Relaxed structures: amorphous Sb8Ge5S50Te37

A learned potential made each cell by melting and quenching, and DFT then relaxed it at 0 K.

A cell of the glass, with its volume free (5 Ge, 50 S, 8 Sb and 37 Te atoms), relaxed in r2SCAN+rVV10:
100
Lattice="14.4805 0 0 0 14.4805 0 0 0 14.4805" pbc="T T T"
Ge 12.437 3.041 0.061
S 9.466 10.838 0.105
Te 1.588 10.348 0.158
S 0.729 6.453 0.285
S 4.543 4.653 0.359
Ge 12.572 14.072 0.801
Sb 9.561 4.172 1.043
Te 11.959 9.414 1.216
S 13.562 1.53 1.272
S 2.678 0.349 1.372
S 11.94 4.737 1.435
S 8.419 7.588 1.357
Te 6.107 10.654 1.639
S 14.132 12.691 1.609
S 8.513 11.152 1.905
S 4.622 14.454 1.876
S 2.981 10.907 2.135
S 10.79 13.736 2.064
Te 14.41 8.525 2.344
Te 5.401 7.944 2.353
Te 5.655 2.149 2.696
Te 8.025 0.868 2.769
Sb 12.383 11.898 3.176
S 3.76 5.735 3.361
S 7.213 4.59 3.536
Te 9.028 6.777 3.511
Te 3.214 9.054 3.683
S 0.269 4.83 3.839
S 10.764 8.553 4.262
S 11.004 2.656 4.536
Te 13.01 6.334 4.507
Te 14.403 10.16 4.592
Te 4.431 12.556 4.614
Te 1.712 13.465 4.722
Te 2.321 1.724 4.846
Te 13.33 1.692 4.759
Te 5.217 4.678 4.811
S 13.132 13.861 5.095
S 7.425 9.683 5.224
Te 7.796 13.653 5.358
S 10.405 11.976 5.532
Ge 9.586 9.874 5.602
S 5.504 14.407 5.703
Te 11.27 4.575 5.941
Te 1.276 4.486 6.14
S 4.965 7.618 6.306
Te 1.159 7.32 6.601
S 3.831 11.17 6.68
S 8.476 6.699 6.76
S 13.511 2.141 7.269
Te 3.652 1.89 7.447
S 7.121 3.432 7.422
Sb 6.999 8.594 7.447
S 0.276 11.621 7.399
S 9.929 9.533 7.804
S 7.587 12.406 7.757
Sb 9.923 12.03 8.04
Sb 1.53 13.728 7.984
Te 3.371 7.957 8.089
S 9.933 1.456 8.238
S 3.762 12.509 8.152
Te 12.192 0.56 8.431
Ge 7.945 5.263 8.373
Te 12.294 7.262 8.506
S 2.196 3.4 8.625
Te 4.326 5.042 9.287
Te 13.418 11.121 9.328
S 9.887 4.536 9.392
Te 5.92 2.747 9.473
Te 13.611 5.113 9.548
S 6.571 6.335 9.748
S 9.528 2.583 9.901
S 6.145 14.053 10.015
S 1.196 13.739 10.503
S 7.29 10.396 10.554
Te 10.548 7.409 10.721
Te 0.862 9.719 10.657
S 0.59 6.225 11.109
Ge 7.272 12.514 11.201
S 9.376 13.249 11.334
Te 2.528 11.983 11.416
Te 11.02 9.971 11.614
Te 4.748 0.56 11.749
S 4.315 9.365 12.032
S 8.357 6.708 12.689
S 13.851 3.537 12.946
S 5.366 4.71 12.941
Sb 6.584 9.805 12.948
S 7.149 3.704 13.024
Sb 13.53 6.061 13.059
Te 13.351 9.561 13.134
S 6.389 12.293 13.244
S 11.944 13.662 13.208
Te 2.75 8.068 13.522
Te 6.574 1.409 13.638
S 10.369 2.53 13.846
Sb 9.543 13.34 13.848
S 2.653 1.357 14.054
S 9.557 6.566 14.241
Te 2.304 3.761 14.449

A cell of the glass, with its volume free (5 Ge, 50 S, 8 Sb and 37 Te atoms), relaxed in r2SCAN+rVV10:
100
Lattice="14.4614 0 0 0 14.4614 0 0 0 14.4614" pbc="T T T"
Te 0.985 6.255 0.271
Te 9.703 11.857 0.278
S 1.094 10.792 0.828
S 9.845 4.442 0.934
Ge 8.461 2.689 0.956
Te 1.288 0.387 1.081
S 4.083 6.341 1.547
Te 12.109 12.416 1.471
S 9.259 0.865 2.047
Te 11.662 1.275 2.022
S 6.551 3.218 1.98
Te 9.976 7.928 1.968
Te 5.752 0.922 2.088
Te 4.27 8.698 2.342
Te 1.498 8.98 2.419
Te 1.025 12.55 2.542
Te 11.296 3.926 2.811
S 3.217 3.323 2.903
Te 14.433 5.258 2.912
Te 4.344 11.907 3.143
S 6.876 12.191 3.136
Te 12.306 8.46 3.32
S 8.645 6.663 3.53
Ge 3.65 5.431 3.554
Sb 1.323 2.145 3.924
Te 11.72 11.128 4
S 1.717 6.425 4.219
Te 7.829 8.731 4.647
S 5.258 5.524 4.992
S 7.545 11.936 5.022
S 6.141 1.786 5.129
Te 10.638 13.999 5.228
S 2.782 0.75 5.325
S 9.19 3.493 5.339
S 12.528 2.572 5.803
Te 4.152 11.149 5.782
Te 14.453 4.036 5.879
Te 13.24 0.222 6.213
Sb 4.261 2.608 6.476
Ge 7.593 2.613 6.566
S 0.269 11.482 6.568
Te 5.958 13.038 6.585
Te 10.071 5.141 6.846
S 7.233 7.885 6.78
Te 10.823 9.977 6.8
Te 4.855 7.325 7.052
S 13.769 7.812 7.115
Te 9.951 12.499 7.428
Te 1.174 1.631 7.791
S 0.984 6.977 7.827
S 6.456 4.044 7.852
S 8.246 1.046 8.021
Te 13.539 10.169 8.014
S 4.638 1.027 8.41
S 10.934 3.738 8.615
Te 1.596 13.451 8.808
S 4.403 10.571 9.031
S 5.093 8.671 9.222
S 3.214 5.1 9.411
Sb 6.553 2.149 9.553
Sb 0.644 5.333 9.775
Te 13.193 13.808 9.825
S 2.509 10.509 9.889
Te 14.086 2.379 10.03
S 9.567 3.728 10.177
Sb 9.084 6.239 10.353
S 12.6 5.864 10.478
S 8.978 9.322 10.587
Te 10.476 0.172 10.77
S 6.713 5.858 10.842
Te 7.863 11.674 10.828
S 2.364 0.001 10.893
Te 3.768 3.397 10.974
S 10.299 12.288 10.992
S 7.294 14.199 11.031
S 12.663 9.216 11.174
S 4.157 13.504 11.182
S 1.214 7.021 11.496
S 2.875 10.057 11.85
S 14.205 10.476 11.757
Ge 13.501 7.253 11.902
Sb 5.733 9.583 12.356
Te 13.456 12.631 12.455
Te 11.86 3.104 12.558
S 9.949 6.63 12.643
Ge 9.3 8.786 12.702
S 4.426 7.62 13.012
S 11.216 0.796 13.066
S 4.171 4.373 13.123
Sb 3.175 12.269 13.115
S 7.943 2.388 13.24
Sb 6.172 5.917 13.258
Te 6.947 0.159 13.402
S 0.937 3.909 13.626
S 10.894 9.952 13.766
S 7.512 8.905 14.006
S 13.179 6.839 14.112
S 5.236 11.383 14.056
S 13.755 2.965 14.253
Te 4.008 0.656 14.425

A cell of the glass, with its volume free (5 Ge, 50 S, 8 Sb and 37 Te atoms), relaxed in r2SCAN+rVV10:
100
Lattice="14.4139 0 0 0 14.4139 0 0 0 14.4139" pbc="T T T"
S 13.148 6.942 0.032
Sb 8.971 13.332 0.074
Te 4.204 7.775 0.25
S 1.294 9.857 0.276
Te 1.555 12.302 0.44
S 1.086 1.068 0.619
Sb 9.879 2.188 0.743
Te 13.269 12.785 0.813
Ge 6.003 11.733 0.882
Ge 2.293 2.904 0.975
S 4.471 2.45 1.067
S 12.736 3.411 1.215
S 10.671 14.386 1.51
Sb 11.529 5.931 1.587
S 10.608 8.48 1.944
Te 8.232 8.181 2.121
S 7.658 12.506 2.148
Te 7.201 4.114 2.314
S 4.668 10.693 2.332
Te 13.671 10.133 2.62
S 5.175 7.249 2.664
Te 4.651 0.74 2.775
S 1.634 3.678 2.972
Ge 13.884 3.041 3.051
S 5.232 5.307 3.222
Te 1.863 6.994 3.467
Te 13.52 6.742 3.849
S 13.419 1.03 3.941
Te 1.636 9.74 4.042
Te 10.251 10.988 4.068
S 8.138 7.108 4.249
S 9.626 1.976 4.345
Te 9.127 4.563 4.31
Sb 6.16 10.813 4.335
S 2.075 12.809 4.265
S 12.604 11.259 4.579
S 13.185 4.481 4.673
Te 5.576 2.282 4.822
S 5.674 13.137 5.092
S 9.38 12.553 5.517
S 1.572 1.892 5.75
Sb 11.634 1.865 5.685
Te 10.363 8.446 5.833
S 4.199 10.183 5.843
Ge 3.692 12.367 5.754
Sb 0.846 13.979 6.141
Te 2.818 5.229 6.21
Te 3.591 2.365 6.92
Te 7.808 8.407 6.92
Te 11.453 13.745 7.05
S 7.781 2.952 7.444
Te 10.766 5.259 7.447
S 13.753 8.879 7.415
Te 13.482 5.304 7.619
S 2.864 13.355 7.576
Te 0.839 10.747 7.708
Te 6.31 5.035 8.118
Te 11.482 9.707 8.058
Te 6.951 0.853 8.3
S 13.302 0.443 8.387
Te 2.95 6.8 8.438
S 5.273 7.379 8.65
S 6.927 11.633 8.694
Te 10.409 2.637 8.76
Te 8.414 9.771 9.272
S 5.08 11.056 9.298
S 12.642 2.096 9.491
S 1.887 9.995 9.715
Te 1.599 3.195 9.911
Te 13.823 6.761 9.919
Te 8.22 5.469 10.109
S 12.99 10.644 10.567
Te 4.141 4.125 10.681
Te 7.422 1.188 10.963
S 1.39 1.312 11.308
S 13.076 4.931 11.407
S 10.879 7.784 11.459
Sb 0.858 11.458 11.457
Te 5.017 12.279 11.547
S 7.126 6.944 11.602
S 11.44 11.427 11.633
S 3.789 8.657 11.98
Te 11.11 0.004 12.145
Te 4.951 1.927 12.067
S 7.268 11.45 12.238
S 3.613 10.511 12.66
S 10.882 2.285 12.847
Ge 11.863 6.228 12.768
S 9.633 8.669 12.819
S 0.18 9.625 12.964
S 13.328 14.013 12.987
Sb 14.396 2.389 13.21
S 1.688 4.194 13.72
Te 7.073 5.595 13.668
S 6.797 10.201 13.758
Te 11.151 10.324 13.842
S 10.233 5.217 13.88
S 4.667 5.566 13.884
S 4.934 13.256 14.123
S 7.798 1.082 14.321

A cell of the glass, with its volume free (5 Ge, 50 S, 8 Sb and 37 Te atoms), relaxed in r2SCAN+rVV10:
100
Lattice="14.3676 0 0 0 14.3676 0 0 0 14.3676" pbc="T T T"
Te 13.598 10.472 0.101
Te 7.834 0.791 0.38
Te 5.826 3.902 0.391
Te 0.761 7.671 0.746
Te 6.544 12.703 0.671
S 2.104 4.15 0.767
Te 3.845 10.426 0.761
Te 11.873 0.673 1.37
S 12.124 9.518 1.748
S 8.285 6.619 1.758
Sb 7.12 8.836 1.796
Te 12.743 5.189 1.954
S 2.598 8.733 1.978
Te 10.558 3.466 2.087
Te 2.523 12.548 2.061
Te 4.439 6.079 2.31
S 13.758 0.461 2.66
S 5.559 3.965 2.864
Te 5.177 14.018 2.977
Te 7.43 1.369 3.337
Sb 0.236 3.346 3.337
S 9.048 9.583 3.482
Te 12.206 11.219 3.541
S 9.008 11.574 3.529
S 5.615 7.671 3.588
S 0.25 10.757 4.042
S 1.466 5.353 4.184
Te 10.448 6.473 4.41
Te 10.347 0.281 4.699
S 2.223 1.84 4.715
Te 4.001 11.477 4.803
Te 10.962 3.177 5.118
S 13.6 7.755 5.208
Sb 3.152 4.025 5.379
Te 2.79 9.053 5.37
S 13.28 3.163 5.494
Te 12.868 13.877 5.558
S 6.184 1.642 5.743
S 8.514 6.596 5.75
Te 7.88 12.32 5.777
Te 6.354 10.018 5.862
S 12.264 6.598 6.118
Te 13.695 10.095 6.149
Te 6.47 3.776 6.648
Te 3.365 0.365 6.67
Te 8.963 8.842 6.961
S 1.46 9.673 7.299
S 1.443 13.546 7.273
S 1.836 4.315 7.458
S 8.611 3.376 7.801
S 4.441 7.825 7.893
S 12.414 13.799 7.949
Te 9.288 11.697 8.154
Te 8.714 1.094 8.434
Sb 14.224 1.01 8.579
S 12.145 9.106 8.635
Te 2.672 2.546 8.967
S 12.528 2.86 9.131
S 10.546 5.854 9.154
S 14.147 6.231 9.228
S 4.176 11.422 9.174
Te 8.698 7.382 9.371
Te 4.897 13.753 9.453
Te 3.402 6.861 9.646
Ge 12.225 7.175 9.785
S 5.94 2.369 10.076
Ge 13.776 4.277 10.27
Sb 0.87 12.406 10.348
S 2.965 0.151 10.584
S 5.382 5.886 10.709
S 6.526 9.118 10.698
Ge 11.865 10.036 10.67
S 9.689 10.617 10.795
S 14.264 0.248 10.905
S 1.416 3.507 10.881
S 12.817 11.931 11.03
S 2.749 8.74 11.149
Te 8.096 1.273 11.188
Sb 4.55 10.447 11.437
S 10.313 14.279 11.544
Te 4.862 3.715 11.716
S 12.203 8.126 11.826
S 12.776 4.781 12.199
Sb 11.344 2.724 12.337
Ge 9.48 12.375 12.271
S 8.039 6.195 12.402
S 1.734 11.711 12.598
S 7.301 12.189 12.557
Ge 7.088 8.225 12.662
Te 2.091 6.006 13.428
S 8.806 9.192 13.781
S 13.018 1.848 13.975
S 9.784 3.66 14.032
Te 1.576 13.714 13.974
Sb 9.713 6.862 14.106
S 5.394 8.092 14.054
Te 4.606 1.48 14.167
S 2.193 2.377 14.201
S 12.269 12.647 14.218
S 10.359 11.992 14.348

A cell of the glass, with its volume free (5 Ge, 50 S, 8 Sb and 37 Te atoms), relaxed in r2SCAN+rVV10:
100
Lattice="14.5997 0 0 0 14.5997 0 0 0 14.5997" pbc="T T T"
Ge 5.211 12.896 0.173
S 13.845 4.959 0.325
S 2.262 11.558 0.277
S 5.596 4.27 0.707
Te 7.39 8.3 0.893
S 4.544 0.249 1.05
Te 1.039 3.405 1.23
Te 9.479 3.779 1.289
Te 2.535 7.093 1.502
S 13.219 6.239 1.747
S 5.4 11.246 1.651
S 9.095 11.998 1.661
Te 8.456 1.382 2.026
Te 13.701 10.428 2.142
Te 1.31 0.11 2.346
Ge 7.21 11.733 2.888
Te 4.654 7.671 3.115
Te 10.585 13.071 3.183
Te 12.261 4.711 3.478
Te 5.631 5.017 3.461
S 14.096 0.423 3.748
Te 3.393 1.551 3.691
Te 0.198 3.892 3.958
Te 10.269 9.28 4.004
S 6.996 13.538 4.115
Te 12.954 8.791 4.217
S 6.994 9.881 4.206
Te 7.055 2.266 4.287
S 1.666 9.044 4.748
S 10.313 11.456 4.999
S 8.767 3.698 5.153
Sb 13.879 12.688 5.202
S 2.966 10.472 5.402
S 2.312 2.177 5.726
Te 2.646 6.942 5.667
Sb 5.655 12.555 5.992
S 5.822 5.109 6.06
S 7.151 10.547 6.124
S 11.973 3.099 6.232
S 1.197 13.594 6.434
S 12.169 13.999 6.542
Sb 9.793 2.003 6.606
S 9.133 6.522 6.588
Te 0.281 6.323 6.979
S 13.84 10.866 7.129
S 4.12 4.881 7.177
Te 13.298 1.357 7.292
Sb 4.208 2.256 7.363
Te 11.204 7.268 7.463
S 2.948 10.527 7.46
S 7.183 13.714 7.514
Ge 1.1 11.817 7.763
S 10.57 9.538 7.862
S 3.733 14.246 8.165
Te 7.528 5.984 8.456
S 9.26 2.981 8.805
Te 14.451 8.289 8.873
S 2.463 2.257 9.143
Ge 5.662 14.01 9.135
Te 4.755 7.962 9.495
Te 7.126 10.656 9.584
S 1.973 4.168 9.66
S 9.27 11.888 9.666
Sb 8.89 0.834 9.978
S 1.107 12.228 10.021
S 6.418 1.233 10.195
S 14.453 13.792 10.223
Sb 11.114 5.274 10.272
Sb 10.369 9.726 10.33
S 8.924 6.497 10.36
S 5.679 12.257 10.594
Te 12.076 13.084 10.558
S 12.116 1.262 10.779
S 12.635 10.697 10.814
Te 5.402 5.769 11.062
Te 2.683 8.849 11.156
Te 14.351 7.03 11.389
S 11.931 7.28 11.525
Te 2.95 4.667 11.824
S 3.999 0.871 12.035
S 8.884 1.603 12.286
Ge 11.06 2.111 12.494
S 11.226 4.324 12.596
Te 0.506 2.628 13.001
Te 7.092 9.504 13.011
S 9.225 10.709 13.04
Te 1.927 0.316 13.075
S 11.783 12.966 13.081
S 3.977 8.826 13.261
S 3.649 12.032 13.384
Te 0.313 11.22 13.47
S 6.946 13.59 13.634
Sb 5.814 1.234 13.748
S 12.895 14.383 13.942
Te 7.535 4.61 14.014
S 3.907 6.953 14.087
Te 9.623 7.086 14.424
Te 10.924 9.607 14.378
S 11.664 1.337 14.547
Te 14.238 8.747 14.482

A cell of the glass, with its volume free (5 Ge, 50 S, 8 Sb and 37 Te atoms), relaxed in r2SCAN+rVV10:
100
Lattice="14.4853 0 0 0 14.4853 0 0 0 14.4853" pbc="T T T"
Te 4.56 0.021 0.284
Sb 6.682 6.427 0.267
Te 1.957 4.338 0.427
Te 3.834 10.585 0.393
S 13.027 13.245 0.371
S 1.145 1.254 0.547
S 11.907 7.204 0.466
Te 0.665 8.394 0.672
Te 8.051 2.817 0.924
S 10.173 13.906 1.337
Sb 13.338 1.005 1.482
Te 5.445 2.522 1.592
S 11.25 3.988 1.764
Sb 13.196 5.48 1.931
Te 5.59 12.008 1.909
S 12.439 10.106 2.112
Te 2.476 14.383 2.089
Sb 10.929 8.217 2.473
Te 2.246 9.628 2.539
S 6.498 9.776 2.825
S 4.472 6.353 2.965
S 0.067 3.392 3.155
Te 2.512 4.904 3.204
S 8.049 5.97 3.333
Sb 9.314 1.265 3.484
S 7.132 0.073 3.569
S 8.192 10.606 3.63
Te 11.491 11.794 3.577
S 14.22 14.422 3.694
S 12.366 6.69 3.935
Te 6.074 4.761 4.031
Ge 14.14 1.916 4.716
Te 0.207 8.094 4.856
S 8.196 2.887 5.188
Te 8.243 7.563 5.218
S 4.557 2.025 5.315
S 12.094 2.62 5.316
S 10.001 14.049 5.34
Ge 6.612 1.321 5.386
S 7.74 11.502 5.434
S 12.801 11.234 5.534
Te 4.912 8.498 5.726
S 0.76 6.011 5.893
Te 2.15 11.952 5.967
S 1.132 1.984 6.402
Ge 11.298 0.899 6.489
S 11.86 9.676 6.497
Te 2.262 9.181 6.575
S 4.394 12.262 6.745
S 8.547 6.106 7.026
S 8.18 10.193 6.991
S 6.764 0.331 7.379
Te 11.116 6.082 7.397
S 12.894 14.129 7.397
Sb 4.395 0.87 7.796
Te 10.313 10.716 8.035
Ge 14.351 1.178 8.077
S 10.139 1.982 8.12
Te 14.199 6.605 8.208
Te 5.632 8.34 8.395
S 13.377 2.784 9.228
S 4.598 2.981 9.176
Te 3.345 6.963 9.194
Te 4.799 11.861 9.18
S 1.31 14.406 9.219
Te 6.921 3.431 9.526
S 13.71 10.5 9.569
Te 1.747 10.979 9.566
S 10.434 0.712 9.713
Sb 0.892 4.132 9.739
Te 10.647 4.856 9.771
S 4.697 14.023 10.147
S 8.571 0.089 10.26
S 8.087 11.566 10.741
S 8.042 9.574 11.043
Te 6.284 5.826 11.082
Te 2.499 8.819 11.062
S 13.094 11.65 11.139
Te 13.613 7.343 11.154
Ge 0.931 0.557 11.35
Te 10.806 7.039 11.409
S 1.758 2.501 11.795
S 14.379 5.142 11.772
S 13.243 0.351 11.904
Te 7.803 1.789 11.852
Te 9.965 12.412 12.288
S 1.985 13.331 12.436
S 13.754 10.68 12.809
S 11.05 2.412 12.862
S 7.357 4.681 13.002
S 5.682 7.824 12.987
S 13.096 2.052 13.077
Sb 7.544 9.695 13.497
S 10.134 10.467 13.519
Te 4.624 4.053 13.704
Te 11.061 4.675 13.854
Te 2.752 6.875 14.103
Te 8.511 14.142 14.144
Te 0.662 12.282 14.196
S 8.736 7.807 14.466
